Relaxed crystal structures

ThRu2P2 (Pnma), relaxed in HSE06+D3:
{"group": "Pnma", "cell": {"a": 7.417, "b": 4.07, "c": 10.301}, "sites": [["Th", "4c", 0.235, 0.25, 0.1694], ["Ru", "4c", 0.1123, 0.25, 0.4512], ["Ru", "4c", 0.1314, 0.25, 0.8685], ["P", "4c", 0.4058, 0.25, 0.4715], ["P", "4c", 0.4688, 0.25, 0.8408]]}

TlTaSe3 (Pnma), relaxed in HSE06+D3:
{"group": "Pnma", "cell": {"a": 9.344, "b": 3.589, "c": 14.497}, "sites": [["Tl", "4c", -0.0259, 0.25, 0.1715], ["Ta", "4c", 0.1629, 0.25, 0.5714], ["Se", "4c", 0.0306, 0.25, 0.3979], ["Se", "4c", 0.1788, 0.25, -0.0019], ["Se", "4c", 0.2589, 0.25, 0.7221]]}

Bi2S3 (Pnma), relaxed in HSE06+D3:
{"group": "Pnma", "cell": {"a": 11.039, "b": 3.932, "c": 10.888}, "sites": [["Bi", "4c", 0.0095, 0.25, 0.1759], ["Bi", "4c", 0.3344, 0.25, 0.9688], ["S", "4c", 0.0495, 0.25, 0.6284], ["S", "4c", 0.2174, 0.25, 0.3053], ["S", "4c", 0.3777, 0.25, 0.5579]]}

La2S3 (Pnma), relaxed in HSE06+D3:
{"group": "Pnma", "cell": {"a": 7.463, "b": 4.099, "c": 15.607}, "sites": [["La", "4c", 0.1436, 0.25, 0.2041], ["La", "4c", 0.2651, 0.25, 0.9556], ["S", "4c", 0.0079, 0.25, 0.3895], ["S", "4c", 0.1456, 0.25, 0.78], ["S", "4c", 0.3717, 0.25, 0.5668]]}

Tb2S3 (Pnma), relaxed in HSE06+D3:
{"group": "Pnma", "cell": {"a": 10.544, "b": 3.832, "c": 10.26}, "sites": [["Tb", "4c", 0.0107, 0.25, 0.1871], ["Tb", "4c", 0.1934, 0.25, 0.5033], ["S", "4c", 0.12, 0.25, 0.9445], ["S", "4c", 0.2714, 0.25, 0.1999], ["S", "4c", 0.4544, 0.25, 0.8744]]}

RbSnI3 (Pnma), relaxed in HSE06+D3:
{"group": "Pnma", "cell": {"a": 10.029, "b": 4.636, "c": 17.05}, "sites": [["Rb", "4c", 0.0863, 0.25, 0.1716], ["Sn", "4c", 0.341, 0.25, 0.94], ["I", "4c", 0.1969, 0.25, 0.7875], ["I", "4c", 0.3405, 0.25, 0.5054], ["I", "4c", 0.4685, 0.25, 0.1206]]}

Sr(OH)2 (Pnma), relaxed in HSE06+D3:
{"group": "Pnma", "cell": {"a": 9.749, "b": 3.868, "c": 5.966}, "sites": [["Sr", "4c", 0.1596, 0.25, 0.1033], ["O", "4c", 0.3753, 0.25, 0.8739], ["O", "4c", 0.3935, 0.25, 0.3466], ["H", "4c", 0.4078, 0.25, 0.1859], ["H", "4c", 0.4737, 0.25, 0.8746]]}

RbPbI3 (Pnma), relaxed in HSE06+D3:
{"group": "Pnma", "cell": {"a": 10.08, "b": 4.709, "c": 17.128}, "sites": [["Rb", "4c", 0.0862, 0.25, 0.1744], ["Pb", "4c", 0.335, 0.25, 0.9406], ["I", "4c", 0.1912, 0.25, 0.7833], ["I", "4c", 0.344, 0.25, 0.5101], ["I", "4c", 0.4699, 0.25, 0.1173]]}

CsPbBr3 (Pnma), relaxed in HSE06+D3:
{"group": "Pnma", "cell": {"a": 9.613, "b": 4.532, "c": 16.605}, "sites": [["Cs", "4c", 0.0889, 0.25, 0.1717], ["Pb", "4c", 0.3365, 0.25, 0.9377], ["Br", "4c", 0.1958, 0.25, 0.7869], ["Br", "4c", 0.3387, 0.25, 0.5015], ["Br", "4c", 0.4688, 0.25, 0.1141]]}
